Relaxed crystal structures

Ag2HgS2 (P21/c), relaxed in r2SCAN+rVV10:
{"group": "P2_1/c", "cell": {"a": 4.389, "b": 8.527, "c": 7.886, "beta": 128.94}, "sites": [["Hg", "2a", 0, 0, 0], ["Ag", "4e", 0.2184, 0.3858, -0.0182], ["S", "4e", 0.4854, 0.1655, 0.2807]]}

BaAg2Hg2O4 (P4/nbm), relaxed in r2SCAN+rVV10:
{"group": "P4/nbm", "origin": 2, "cell": {"a": 6.887, "c": 6.817}, "sites": [["Ba", "2a", 0.25, 0.25, 0], ["Hg", "4f", 0, 0, 0.5], ["Ag", "4h", 0.75, 0.25, 0.2075], ["O", "8m", 0.035, -0.035, 0.2118]]}

Ag2PbHg2O4 (P4/nbm), relaxed in r2SCAN+rVV10:
{"group": "P4/nbm", "origin": 2, "cell": {"a": 6.593, "c": 6.999}, "sites": [["Pb", "2a", 0.25, 0.25, 0], ["Ag", "4f", 0, 0, 0.5], ["Hg", "4h", 0.75, 0.25, 0.2147], ["O", "8m", 0.034, -0.034, 0.2042]]}

Ag2HgO2 (P43212), relaxed in r2SCAN+rVV10:
{"group": "P4_32_12", "cell": {"a": 6.107, "c": 8.399}, "sites": [["Hg", "4a", 0.7065, 0.7065, 0], ["Ag", "8b", 0.498, 0.2542, 0.1221], ["O", "8b", 0.2477, 0.3839, 0.2677]]}

AgHg2O2F (C2/m), relaxed in r2SCAN+rVV10:
{"group": "C2/m", "cell": {"a": 8.275, "b": 6.335, "c": 3.989, "beta": 102.81}, "sites": [["F", "2a", 0, 0, 0], ["Hg", "4e", 0.25, 0.25, 0], ["Ag", "2d", 0, 0.5, 0.5], ["O", "4i", 0.2926, 0, 0.7056]]}

AgHg4O4Cl (C2/c), relaxed in r2SCAN+rVV10:
{"group": "C2/c", "cell": {"a": 6.361, "b": 18.838, "c": 6.643, "beta": 119.51}, "sites": [["Ag", "4a", 0, 0, 0], ["Hg", "8f", 0.0065, 0.2195, -0.0009], ["Hg", "8f", 0.0431, 0.4053, 0.0211], ["Cl", "4e", 0, 0.0906, 0.25], ["O", "4e", 0, 0.281, 0.25], ["O", "4e", 0, 0.4689, 0.25], ["O", "4e", 0, 0.8446, 0.25], ["O", "4e", 0, 0.657, 0.25]]}

AgHg4O4I (Cc), relaxed in r2SCAN+rVV10:
{"group": "Cc", "cell": {"a": 7.49, "b": 18.837, "c": 6.736, "beta": 124.04}, "sites": [["Ag", "4a", 0.05, 0.0705, 0.025], ["Hg", "4a", -0.0476, 0.2328, 0.1291], ["Hg", "4a", -0.0483, 0.2361, 0.6306], ["Hg", "4a", 0.0472, 0.4144, 0.043], ["Hg", "4a", 0.0394, 0.4156, 0.5378], ["I", "4a", 0.0696, 0.0795, 0.4948], ["O", "4a", 0.0396, 0.2848, 0.4325], ["O", "4a", 0.1728, 0.4581, 0.3696], ["O", "4a", -0.1294, 0.8181, 0.325], ["O", "4a", -0.0948, 0.626, 0.2086]]}

AgHg4O4F (C2/c), relaxed in r2SCAN+rVV10:
{"group": "C2/c", "cell": {"a": 6.195, "b": 17.6, "c": 6.646, "beta": 120.17}, "sites": [["Ag", "4a", 0, 0, 0], ["Hg", "8f", 0.0005, 0.2019, -0.0009], ["Hg", "8f", 0.0135, 0.4029, 0.0065], ["F", "4e", 0, 0.0845, 0.25], ["O", "4e", 0, 0.27, 0.25], ["O", "4e", 0, 0.4707, 0.25], ["O", "4e", 0, 0.8676, 0.25], ["O", "4e", 0, 0.6643, 0.25]]}

AgHg4O4F (C2/c), relaxed in r2SCAN:
{"group": "C2/c", "cell": {"a": 6.294, "b": 17.886, "c": 6.657, "beta": 119.54}, "sites": [["Ag", "4a", 0, 0, 0], ["Hg", "8f", 0, 0.2013, -0.0008], ["Hg", "8f", 0.0124, 0.4028, 0.0058], ["F", "4e", 0, 0.082, 0.25], ["O", "4e", 0, 0.2674, 0.25], ["O", "4e", 0, 0.4686, 0.25], ["O", "4e", 0, 0.8657, 0.25], ["O", "4e", 0, 0.6624, 0.25]]}

AgHg4O4F (C2/c), relaxed in r2SCAN+rVV10:
{"group": "C2/c", "cell": {"a": 26.982, "b": 3.529, "c": 6.626, "beta": 97.34}, "sites": [["Ag", "4a", 0, 0, 0], ["F", "4e", 0, 0.4965, 0.25], ["Hg", "8f", 0.0962, 0.4984, 0.8047], ["O", "8f", 0.095, 0.8401, 0.0538], ["Hg", "8f", 0.1987, -0.0011, 0.0874], ["O", "8f", 0.199, 0.3358, 0.3366]]}

AgHg4O4F (C2/c), relaxed in r2SCAN+rVV10:
{"group": "C2/c", "cell": {"a": 6.054, "b": 17.167, "c": 6.822, "beta": 123.21}, "sites": [["Ag", "4a", 0, 0, 0], ["Hg", "8f", -0.0033, 0.1966, -0.0007], ["Hg", "8f", -0.0181, 0.3944, -0.0109], ["O", "4e", 0, 0.0777, 0.25], ["O", "4e", 0, 0.2739, 0.25], ["F", "4e", 0, 0.4792, 0.25], ["O", "4e", 0, 0.8776, 0.25], ["O", "4e", 0, 0.681, 0.25]]}

AgHg4O4F (P-1), relaxed in r2SCAN+rVV10:
{"group": "P-1", "cell": {"a": 3.515, "b": 6.63, "c": 13.486, "alpha": 96.59, "beta": 94.17, "gamma": 90.24}, "sites": [["Ag", "2i", 0.4967, 0.2456, 0.9812], ["Hg", "2i", 0.1683, 0.541, 0.1912], ["Hg", "2i", 0.1701, 0.0441, 0.1917], ["Hg", "2i", 0.2805, 0.1385, 0.603], ["Hg", "2i", 0.2825, 0.6384, 0.6028], ["O", "2i", 0.0549, 0.1134, 0.3967], ["O", "2i", 0.1674, 0.2073, 0.8047], ["O", "2i", 0.3817, 0.6118, 0.3986], ["O", "2i", 0.4912, 0.7085, 0.8161], ["F", "1a", 0, 0, 0], ["F", "1c", 0, 0.5, 0]]}
